Relaxed structures from a DFT study of hexafluorobutadiene adsorbed on Si0.5Ge0.5(100)-(2×1), with one H on each dimer atom

They can include metastable forms and reference structures, such as a clean host or a free molecule. Learned potentials proposed many of the starting structures, and made any amorphous part.

A slab (C4F6Ge28H24Si28), relaxed in r2SCAN+rVV10 with the first 32 atoms held:
90
Lattice="11.0667 0 0 0 11.0667 0 0 0 32" pbc="T T F"
H 3.598 0.842 5.015
H 9.121 0.841 5.006
H 4.704 1.916 5.021
H 10.257 1.954 5.036
H 0.807 3.582 5.037
H 6.372 3.599 5.017
H 1.93 4.685 5.029
H 7.483 4.721 5.046
H 9.133 6.326 5.044
H 3.584 6.371 5
H 4.724 7.489 5.036
H 10.237 7.505 5.044
H 0.831 9.102 5.049
H 6.342 9.119 5.042
H 1.928 10.234 5.017
H 7.467 10.225 5.018
Ge 2.767 0 5.959
Ge 8.3 0 5.959
Si 0 2.767 5.959
Ge 5.533 2.767 5.959
Ge 2.767 5.533 5.959
Si 8.3 5.533 5.959
Si 0 8.3 5.959
Si 5.533 8.3 5.959
Si 1.383 1.383 7.343
Ge 6.917 1.383 7.343
Si 4.15 4.15 7.343
Ge 9.683 4.15 7.343
Si 1.383 6.917 7.343
Si 6.917 6.917 7.343
Ge 4.15 9.683 7.343
Ge 9.683 9.683 7.343
Si 2.724 2.807 8.676
Si 0.051 5.512 8.704
Ge 5.533 5.533 8.721
Ge 2.753 8.277 8.741
Si 8.258 8.303 8.688
Si 5.549 11.047 8.714
Ge 11.065 0.046 8.76
Ge 8.333 2.741 8.786
Ge 4.118 1.384 9.987
Ge 9.666 6.9 9.986
Si 1.368 4.128 10.139
Si 6.935 4.163 10.058
Si 1.395 9.702 10.054
Si 9.719 1.403 10.228
Ge 4.157 6.914 10.221
Ge 6.905 9.667 10.168
Ge 5.536 2.778 11.364
Si 8.282 5.542 11.355
Ge 11.054 8.326 11.361
Si 2.769 11.054 11.356
Si 0.039 2.767 11.586
Ge 2.725 5.491 11.626
Si 5.532 8.302 11.633
Ge 8.344 11.063 11.629
Si 1.46 1.284 12.824
Si 6.985 6.84 12.832
Si 4.079 9.766 12.834
Ge 6.834 1.438 12.925
Ge 9.633 4.243 12.858
Ge 1.28 6.99 12.934
Si 9.781 9.615 12.905
Ge 4.227 4.073 12.953
Si 5.009 0.442 14.098
Ge 3.277 2.157 14.135
Si 6.071 5.078 14.106
Si 10.503 6.073 14.133
Ge 8.782 7.798 14.106
Ge 2.265 8.874 14.13
Si 0.51 10.591 14.073
Ge 7.777 3.323 14.159
H 5.357 0.034 15.492
H 5.743 5.502 15.499
H 10.8 5.712 15.547
H 8.354 8.166 15.535
H 0.162 11.006 15.465
H 2.881 2.452 15.59
H 8.18 2.983 15.605
F 2.452 5.278 15.589
H 2.663 8.535 15.574
F 0.696 3.576 16.754
C 2.605 4.914 16.884
C 1.692 4.103 17.419
C 3.781 5.401 17.546
F 4.005 6.731 17.494
F 4.609 3.332 18.239
C 4.679 4.639 18.17
F 1.71 3.71 18.669
F 5.724 5.111 18.8

A slab (C4F6Ge28H24Si28), relaxed in r2SCAN+rVV10 with the first 32 atoms held:
90
Lattice="11.0667 0 0 0 11.0667 0 0 0 32" pbc="T T F"
H 3.598 0.842 5.015
H 9.121 0.841 5.006
H 4.704 1.916 5.021
H 10.257 1.954 5.036
H 0.807 3.582 5.037
H 6.372 3.599 5.017
H 1.93 4.685 5.029
H 7.483 4.721 5.046
H 9.133 6.326 5.044
H 3.584 6.371 5
H 4.724 7.489 5.036
H 10.237 7.505 5.044
H 0.831 9.102 5.049
H 6.342 9.119 5.042
H 1.928 10.234 5.017
H 7.467 10.225 5.018
Ge 2.767 0 5.959
Ge 8.3 0 5.959
Si 0 2.767 5.959
Ge 5.533 2.767 5.959
Ge 2.767 5.533 5.959
Si 8.3 5.533 5.959
Si 0 8.3 5.959
Si 5.533 8.3 5.959
Si 1.383 1.383 7.343
Ge 6.917 1.383 7.343
Si 4.15 4.15 7.343
Ge 9.683 4.15 7.343
Si 1.383 6.917 7.343
Si 6.917 6.917 7.343
Ge 4.15 9.683 7.343
Ge 9.683 9.683 7.343
Si 2.724 2.806 8.675
Si 0.049 5.511 8.702
Ge 5.533 5.533 8.721
Ge 2.753 8.279 8.742
Si 8.258 8.305 8.687
Si 5.55 11.048 8.714
Ge 11.063 0.046 8.762
Ge 8.332 2.741 8.789
Ge 4.119 1.384 9.984
Ge 9.664 6.9 9.983
Si 1.359 4.12 10.134
Si 6.933 4.164 10.061
Si 1.396 9.703 10.058
Si 9.715 1.4 10.234
Ge 4.162 6.92 10.22
Ge 6.912 9.674 10.168
Ge 5.536 2.773 11.366
Si 8.279 5.547 11.356
Ge 11.05 8.323 11.361
Si 2.77 11.06 11.356
Si 0.03 2.762 11.594
Ge 2.721 5.486 11.602
Si 5.543 8.313 11.63
Ge 8.343 11.064 11.647
Si 1.459 1.282 12.831
Si 6.988 6.85 12.835
Si 4.091 9.776 12.829
Ge 6.829 1.445 12.947
Ge 4.213 4.076 12.935
Ge 9.622 4.244 12.859
Ge 1.283 6.973 12.916
Si 9.784 9.605 12.918
Si 4.993 0.456 14.114
Ge 3.258 2.179 14.147
Si 6.038 5.101 14.093
Si 10.523 6.051 14.139
Ge 8.797 7.782 14.123
Ge 2.288 8.849 14.101
Si 0.54 10.557 14.06
Ge 7.746 3.36 14.158
H 5.34 0.04 15.506
F 10.747 2.495 15.477
H 5.694 5.512 15.487
H 10.864 5.658 15.536
H 0.254 10.908 15.48
H 2.837 2.524 15.586
H 8.101 3.086 15.627
H 8.369 8.156 15.551
H 2.68 8.515 15.55
F 8.911 0.665 16.271
C 10.67 2.118 16.774
C 9.721 1.246 17.119
C 0.598 2.662 17.654
F 0.74 4.004 17.659
F 9.519 0.837 18.347
C 1.401 1.942 18.438
F 1.398 0.632 18.482
F 2.268 2.461 19.268

A slab (C4F6Ge28H24Si28), relaxed in r2SCAN+rVV10 with the first 32 atoms held:
90
Lattice="11.0667 0 0 0 11.0667 0 0 0 32" pbc="T T F"
H 3.598 0.842 5.015
H 9.121 0.841 5.006
H 4.704 1.916 5.021
H 10.257 1.954 5.036
H 0.807 3.582 5.037
H 6.372 3.599 5.017
H 1.93 4.685 5.029
H 7.483 4.721 5.046
H 9.133 6.326 5.044
H 3.584 6.371 5
H 4.724 7.489 5.036
H 10.237 7.505 5.044
H 0.831 9.102 5.049
H 6.342 9.119 5.042
H 1.928 10.234 5.017
H 7.467 10.225 5.018
Ge 2.767 0 5.959
Ge 8.3 0 5.959
Si 0 2.767 5.959
Ge 5.533 2.767 5.959
Ge 2.767 5.533 5.959
Si 8.3 5.533 5.959
Si 0 8.3 5.959
Si 5.533 8.3 5.959
Si 1.383 1.383 7.343
Ge 6.917 1.383 7.343
Si 4.15 4.15 7.343
Ge 9.683 4.15 7.343
Si 1.383 6.917 7.343
Si 6.917 6.917 7.343
Ge 4.15 9.683 7.343
Ge 9.683 9.683 7.343
Si 2.725 2.808 8.675
Si 0.051 5.513 8.702
Ge 5.534 5.533 8.722
Ge 2.754 8.277 8.742
Si 8.257 8.302 8.688
Si 5.549 11.046 8.713
Ge 11.065 0.045 8.76
Ge 8.332 2.741 8.787
Ge 4.118 1.383 9.983
Ge 9.665 6.899 9.984
Si 1.372 4.133 10.135
Si 6.933 4.163 10.062
Si 1.395 9.7 10.056
Si 9.715 1.399 10.228
Ge 4.162 6.918 10.224
Ge 6.901 9.663 10.169
Ge 5.532 2.774 11.364
Si 8.282 5.543 11.357
Ge 11.052 8.323 11.361
Si 2.77 11.055 11.354
Si 0.04 2.77 11.572
Ge 2.73 5.496 11.626
Si 5.534 8.303 11.647
Ge 8.336 11.055 11.628
Si 1.457 1.292 12.81
Ge 9.642 4.24 12.848
Si 6.993 6.837 12.846
Si 4.077 9.774 12.844
Ge 6.829 1.431 12.925
Ge 1.283 6.993 12.934
Si 9.774 9.608 12.904
Ge 4.229 4.075 12.954
Si 4.995 0.456 14.11
Ge 3.256 2.172 14.138
Ge 7.794 3.308 14.146
Si 6.088 5.056 14.103
Si 10.526 6.051 14.14
Ge 8.8 7.782 14.122
Ge 2.243 8.897 14.122
Si 0.494 10.607 14.057
H 0.151 11.021 15.45
H 5.345 0.048 15.503
H 5.791 5.435 15.514
H 10.863 5.654 15.538
H 8.371 8.156 15.55
H 2.817 2.497 15.575
H 8.194 2.97 15.592
F 2.994 5.856 15.617
H 2.604 8.6 15.583
F 4.744 7.583 16.76
C 3.376 5.697 16.906
C 4.212 6.594 17.43
F 1.55 4.326 17.555
C 2.883 4.528 17.576
C 3.645 3.619 18.186
F 4.954 3.671 18.228
F 4.628 6.562 18.672
F 3.173 2.582 18.828

A slab (C4F6Ge28H24Si28), relaxed in r2SCAN+rVV10 with the first 32 atoms held:
90
Lattice="11.0667 0 0 0 11.0667 0 0 0 32" pbc="T T F"
H 3.598 0.842 5.015
H 9.121 0.841 5.006
H 4.704 1.916 5.021
H 10.257 1.954 5.036
H 0.807 3.582 5.037
H 6.372 3.599 5.017
H 1.93 4.685 5.029
H 7.483 4.721 5.046
H 9.133 6.326 5.044
H 3.584 6.371 5
H 4.724 7.489 5.036
H 10.237 7.505 5.044
H 0.831 9.102 5.049
H 6.342 9.119 5.042
H 1.928 10.234 5.017
H 7.467 10.225 5.018
Ge 2.767 0 5.959
Ge 8.3 0 5.959
Si 0 2.767 5.959
Ge 5.533 2.767 5.959
Ge 2.767 5.533 5.959
Si 8.3 5.533 5.959
Si 0 8.3 5.959
Si 5.533 8.3 5.959
Si 1.383 1.383 7.343
Ge 6.917 1.383 7.343
Si 4.15 4.15 7.343
Ge 9.683 4.15 7.343
Si 1.383 6.917 7.343
Si 6.917 6.917 7.343
Ge 4.15 9.683 7.343
Ge 9.683 9.683 7.343
Si 2.725 2.808 8.674
Si 0.051 5.513 8.703
Ge 5.533 5.534 8.722
Ge 2.754 8.278 8.743
Si 8.257 8.303 8.688
Si 5.549 11.046 8.714
Ge 11.065 0.045 8.76
Ge 8.333 2.741 8.787
Ge 4.118 1.384 9.983
Ge 9.664 6.9 9.985
Si 1.373 4.133 10.135
Si 6.933 4.162 10.059
Si 1.395 9.701 10.058
Si 9.716 1.398 10.228
Ge 4.162 6.919 10.224
Ge 6.902 9.662 10.169
Ge 5.535 2.774 11.363
Si 8.278 5.544 11.355
Ge 11.052 8.322 11.363
Si 2.769 11.059 11.356
Si 0.042 2.768 11.572
Ge 2.734 5.493 11.626
Si 5.535 8.302 11.647
Ge 8.337 11.055 11.628
Si 1.461 1.297 12.818
Ge 9.638 4.237 12.839
Si 4.08 9.779 12.84
Ge 6.828 1.43 12.925
Si 6.989 6.834 12.851
Ge 1.286 6.99 12.934
Si 9.775 9.609 12.905
Ge 4.234 4.073 12.953
Si 4.994 0.459 14.113
Ge 7.795 3.307 14.144
Si 6.088 5.053 14.111
Si 10.519 6.049 14.128
Ge 8.798 7.784 14.12
Ge 2.245 8.9 14.114
Si 0.494 10.609 14.058
Ge 3.258 2.181 14.151
H 5.348 0.041 15.502
H 5.789 5.428 15.521
H 10.843 5.641 15.527
H 0.153 11.014 15.454
H 2.831 2.522 15.586
H 8.206 2.968 15.587
F 3.076 5.818 15.599
H 8.377 8.152 15.553
H 2.608 8.61 15.578
F 4.827 7.552 16.727
C 2.939 6.188 16.894
C 3.85 7.014 17.41
F 1.567 4.359 17.528
C 1.779 5.691 17.576
C 0.885 6.445 18.216
F 0.945 7.753 18.283
F 3.845 7.414 18.658
F 10.924 5.965 18.865

A slab (C4F6Ge28H24Si28), relaxed in r2SCAN+rVV10 with the first 32 atoms held:
90
Lattice="11.0667 0 0 0 11.0667 0 0 0 32" pbc="T T F"
H 3.598 0.842 5.015
H 9.121 0.841 5.006
H 4.704 1.916 5.021
H 10.257 1.954 5.036
H 0.807 3.582 5.037
H 6.372 3.599 5.017
H 1.93 4.685 5.029
H 7.483 4.721 5.046
H 9.133 6.326 5.044
H 3.584 6.371 5
H 4.724 7.489 5.036
H 10.237 7.505 5.044
H 0.831 9.102 5.049
H 6.342 9.119 5.042
H 1.928 10.234 5.017
H 7.467 10.225 5.018
Ge 2.767 0 5.959
Ge 8.3 0 5.959
Si 0 2.767 5.959
Ge 5.533 2.767 5.959
Ge 2.767 5.533 5.959
Si 8.3 5.533 5.959
Si 0 8.3 5.959
Si 5.533 8.3 5.959
Si 1.383 1.383 7.343
Ge 6.917 1.383 7.343
Si 4.15 4.15 7.343
Ge 9.683 4.15 7.343
Si 1.383 6.917 7.343
Si 6.917 6.917 7.343
Ge 4.15 9.683 7.343
Ge 9.683 9.683 7.343
Si 5.541 0.002 8.707
Si 2.742 2.801 8.677
Si 0.035 5.517 8.708
Ge 5.53 5.537 8.724
Ge 2.752 8.279 8.739
Si 8.271 8.274 8.685
Ge 11.061 0.05 8.76
Ge 8.335 2.74 8.79
Ge 4.147 1.413 10.03
Ge 9.64 6.865 10.043
Si 1.393 9.704 10.048
Si 1.368 4.125 10.102
Si 6.935 4.166 10.063
Ge 6.909 9.666 10.095
Si 9.716 1.403 10.236
Ge 4.154 6.919 10.223
Si 2.764 0.001 11.347
Ge 5.584 2.815 11.437
Si 8.229 5.501 11.444
Ge 11.055 8.321 11.36
Si 0.057 2.786 11.567
Ge 2.705 5.476 11.598
Si 5.54 8.359 11.576
Ge 8.327 11.012 11.577
Si 1.465 1.295 12.817
Si 6.959 6.935 12.827
Si 4.073 9.777 12.81
Ge 6.84 1.355 12.921
Ge 9.666 4.227 12.904
Ge 1.28 6.98 12.923
Si 9.786 9.619 12.893
Ge 4.195 4.085 12.973
Si 4.987 0.427 14.116
Ge 8.796 7.823 14.123
Ge 2.266 8.874 14.103
Si 0.518 10.592 14.06
Ge 3.258 2.162 14.171
Ge 8.554 2.484 14.213
Si 5.409 5.776 14.158
Si 10.518 6.082 14.163
H 9.664 1.415 14.311
H 4.391 6.726 14.69
F 7.742 5.103 15.408
H 8.374 8.205 15.546
H 2.677 8.541 15.545
H 0.193 10.976 15.463
H 5.342 11.041 15.489
H 2.816 2.482 15.603
H 10.858 5.71 15.564
C 6.41 5.243 15.75
C 8.084 2.531 16.201
C 5.984 3.998 16.432
F 8.299 1.236 16.595
C 6.665 2.863 16.611
F 6.353 6.283 16.648
F 8.978 3.296 16.898
F 4.723 4.081 16.872
F 6.025 1.864 17.223
